Relaxed structures: Im-3m Ta(100) on R-3m CuAlO2(01-12)

8 cells of Ta(100) on 5 of CuAlO2(01-12), with [001] along [20-2-1]; the film is strained by −0.2% and −3.8% in the plane and +3.0% along its normal. The learned potential PET-MAD placed the film on the substrate, for up to three pairs of terminations. DFT then relaxed up to 6 Å on each side of the interface, with the rest of the substrate held and the rest of the film rigid, and the same atoms of each slab alone.

The interface (Al40Cu40O80Ta56), relaxed in r2SCAN+rVV10:
216
Lattice="2.8343 5.8806 0 -11.3372 5.8806 0 0 0 43.2" pbc="T T F"
O -4.253 2.818 6.773
O -1.418 2.818 6.773
O -9.921 8.699 6.773
O -7.087 8.699 6.773
O -4.253 8.699 6.773
Cu -1.417 1.032 7.262
Al -5.669 3.791 7.338
Al -2.835 3.791 7.338
Al -0.001 3.791 7.338
Cu -9.92 6.912 7.262
Cu -7.086 6.912 7.262
Cu -4.251 6.912 7.262
Cu -1.417 6.912 7.262
Al -8.504 9.671 7.338
Al -5.669 9.671 7.338
O -7.087 5.087 7.683
O -4.252 5.087 7.683
O -1.418 5.087 7.683
O 1.416 5.087 7.683
O -7.087 10.967 7.683
O -5.67 3.541 9.171
O -2.835 3.541 9.171
O -0.001 3.541 9.171
O -8.504 9.421 9.171
O -5.67 9.421 9.171
Cu -2.833 1.752 9.643
Cu 0.001 1.752 9.643
Al -7.087 4.711 9.613
Al -4.253 4.711 9.613
Al -1.418 4.711 9.613
Al 1.416 4.711 9.613
Cu -8.502 7.633 9.643
Cu -5.668 7.633 9.643
Cu -2.833 7.633 9.643
Al -7.087 10.591 9.613
O -8.503 5.853 10.121
O -5.669 5.853 10.121
O -2.835 5.853 10.121
O 0 5.853 10.121
O -8.503 11.734 10.121
O -7.086 4.255 11.469
O -4.252 4.255 11.469
O -1.417 4.255 11.469
O 1.417 4.255 11.469
O -7.086 10.135 11.469
Cu -4.252 2.466 11.979
Cu -1.417 2.466 11.979
Al -8.503 5.406 11.979
Al -5.669 5.406 11.979
Al -2.834 5.406 11.979
Al 0 5.406 11.979
Cu -9.92 8.346 11.979
Cu -7.086 8.346 11.979
Cu -4.252 8.346 11.979
Al -8.503 11.286 11.979
O -9.92 6.558 12.497
O -7.086 6.558 12.497
O -4.252 6.558 12.497
O -1.417 6.557 12.497
O 1.417 6.557 12.497
O -8.503 4.937 13.818
O -5.669 4.937 13.818
O -2.834 4.937 13.818
O 0 4.937 13.818
O -8.503 10.818 13.818
Cu -5.669 3.148 14.336
Cu -2.834 3.148 14.336
Cu 0 3.148 14.336
Al -9.92 6.089 14.336
Al -7.086 6.089 14.336
Al -4.252 6.089 14.336
Al -1.417 6.089 14.336
Al 1.417 6.089 14.336
Cu -8.503 9.029 14.336
Cu -5.669 9.029 14.336
O 0 1.36 14.854
O -8.503 7.241 14.854
O -5.669 7.241 14.854
O -2.834 7.241 14.854
O 0 7.241 14.854
O -9.92 5.62 16.176
O -7.086 5.62 16.176
O -4.251 5.62 16.176
O -1.417 5.62 16.176
O 1.417 5.62 16.176
Al 0 0.891 16.694
Cu -7.086 3.832 16.694
Cu -4.252 3.831 16.694
Cu -1.417 3.831 16.694
Cu 1.417 3.831 16.694
Al -8.503 6.772 16.694
Al -5.669 6.772 16.694
Al -2.834 6.772 16.694
Al 0 6.772 16.694
Cu -7.086 9.712 16.694
O -1.417 2.043 17.212
O -9.92 7.924 17.212
O -7.086 7.924 17.212
O -4.252 7.924 17.212
O -1.417 7.924 17.212
O 0 0.422 18.533
O -8.503 6.303 18.533
O -5.669 6.303 18.533
O -2.834 6.303 18.533
O 0 6.303 18.533
Al -1.417 1.574 19.051
Cu -8.503 4.515 19.051
Cu -5.669 4.515 19.051
Cu -2.834 4.515 19.051
Cu 0 4.515 19.051
Al -9.92 7.455 19.051
Al -7.086 7.455 19.051
Al -4.252 7.455 19.051
Al -1.417 7.455 19.051
Cu -8.503 10.395 19.051
O -2.832 2.729 19.595
O -0.002 2.731 19.571
O -8.506 8.61 19.553
O -5.673 8.613 19.585
O -2.828 8.614 19.595
O -9.934 6.955 20.847
O -1.43 1.086 20.886
O -7.074 6.972 20.861
O -4.236 6.991 20.904
O -1.42 6.991 20.928
Al -8.505 8.107 21.341
Al -0.017 2.226 21.38
Cu -7.111 5.189 21.362
Cu -4.225 5.199 21.36
Cu -1.41 5.184 21.385
Cu 1.418 5.171 21.389
Al -5.663 8.101 21.435
Cu -7.12 11.042 21.394
Al -2.831 2.233 21.464
Al -2.825 8.134 21.471
O 1.433 3.389 21.941
O -4.276 9.319 21.94
O -1.392 3.42 21.986
O -4.219 3.461 21.996
O -7.141 9.265 21.978
O -0.009 1.659 23.149
O -8.525 7.479 23.059
O -2.821 1.785 23.302
O -5.637 7.644 23.26
O -2.835 7.773 23.336
Cu -8.707 5.714 23.635
Al -9.926 8.561 23.65
Al -7.104 8.579 23.75
Al -4.321 8.843 23.749
Al -1.357 2.834 23.787
Al -4.224 3.02 23.812
Cu -11.249 5.911 24.322
O 0.138 3.698 24.513
O -5.846 4.137 24.45
O -5.899 9.885 24.453
O -2.677 3.822 24.707
O -8.625 9.069 24.829
Cu 0.325 6.281 24.928
Cu -6.682 6.036 25.107
Cu -2.486 7.253 25.301
Ta 1.175 3.953 26.302
Ta -1.972 4.986 26.29
Ta -9.085 5.21 26.296
Ta -5.972 3.726 26.451
Ta -7.679 8.088 26.499
Ta -0.392 0.807 26.632
Ta -3.146 2.388 26.56
Ta -4.685 6.736 26.66
Ta -1.042 3.084 28.133
Ta -6.838 5.906 28.087
Ta 0.261 5.956 28.088
Ta -2.504 7.396 28.125
Ta -5.388 8.915 28.098
Ta -3.959 4.501 28.167
Ta -9.628 7.485 28.172
Ta -8.164 10.399 28.207
Ta -0.41 0.843 29.83
Ta -3.234 2.29 29.793
Ta -6.075 3.745 29.807
Ta 1.02 3.809 29.845
Ta -8.89 5.232 29.838
Ta -1.821 5.245 29.825
Ta -4.665 6.71 29.778
Ta -7.482 8.157 29.82
Ta -1.112 3.034 31.505
Ta -3.947 4.505 31.505
Ta -6.781 5.975 31.505
Ta 0.305 5.975 31.505
Ta -9.615 7.445 31.505
Ta -2.53 7.445 31.505
Ta -5.364 8.915 31.505
Ta -8.198 10.385 31.505
Ta -0.406 0.828 33.222
Ta -3.24 2.299 33.222
Ta -6.074 3.769 33.222
Ta 1.011 3.769 33.222
Ta -8.909 5.239 33.222
Ta -1.823 5.239 33.222
Ta -4.657 6.709 33.222
Ta -7.492 8.179 33.222
Ta -1.116 3.033 34.919
Ta -3.95 4.503 34.919
Ta -6.785 5.974 34.919
Ta 0.301 5.974 34.919
Ta -9.619 7.444 34.919
Ta -2.533 7.444 34.919
Ta -5.367 8.914 34.919
Ta -8.202 10.384 34.919
Ta -0.408 0.829 36.425
Ta -3.243 2.3 36.425
Ta -6.077 3.77 36.425
Ta 1.009 3.77 36.425
Ta -8.911 5.24 36.425
Ta -1.825 5.24 36.425
Ta -4.66 6.71 36.425
Ta -7.494 8.18 36.425

The strained slab of Im-3m Ta(100) alone (Ta56), relaxed in r2SCAN+rVV10:
56
Lattice="2.8343 5.8806 0 -11.3372 5.8806 0 0 0 23.04" pbc="T T F"
Ta -0.415 0.846 6.601
Ta -3.25 2.317 6.601
Ta -6.084 3.787 6.601
Ta 1.002 3.787 6.601
Ta -8.918 5.257 6.601
Ta -1.832 5.257 6.601
Ta -4.667 6.727 6.601
Ta -7.501 8.197 6.601
Ta -1.123 3.051 8.128
Ta -3.958 4.521 8.128
Ta -6.792 5.992 8.128
Ta 0.294 5.992 8.128
Ta -9.626 7.462 8.128
Ta -2.54 7.462 8.128
Ta -5.375 8.932 8.128
Ta -8.209 10.402 8.128
Ta -0.414 0.846 9.802
Ta -3.248 2.316 9.802
Ta -6.083 3.786 9.802
Ta 1.003 3.786 9.802
Ta -8.917 5.256 9.802
Ta -1.831 5.256 9.802
Ta -4.666 6.726 9.802
Ta -7.5 8.197 9.802
Ta -1.122 3.051 11.517
Ta -3.957 4.521 11.517
Ta -6.791 5.991 11.517
Ta 0.295 5.991 11.517
Ta -9.625 7.461 11.517
Ta -2.54 7.461 11.517
Ta -5.374 8.931 11.517
Ta -8.208 10.402 11.517
Ta -0.416 0.845 13.234
Ta -3.25 2.315 13.234
Ta -6.085 3.785 13.234
Ta 1.001 3.785 13.234
Ta -8.919 5.255 13.234
Ta -1.833 5.255 13.234
Ta -4.667 6.725 13.234
Ta -7.502 8.195 13.234
Ta -1.126 3.05 14.931
Ta -3.96 4.52 14.931
Ta -6.794 5.99 14.931
Ta 0.291 5.99 14.931
Ta -9.629 7.46 14.931
Ta -2.543 7.46 14.931
Ta -5.377 8.93 14.931
Ta -8.212 10.4 14.931
Ta -0.418 0.846 16.437
Ta -3.253 2.316 16.437
Ta -6.087 3.786 16.437
Ta 0.999 3.786 16.437
Ta -8.921 5.256 16.437
Ta -1.836 5.256 16.437
Ta -4.67 6.726 16.437
Ta -7.504 8.197 16.437
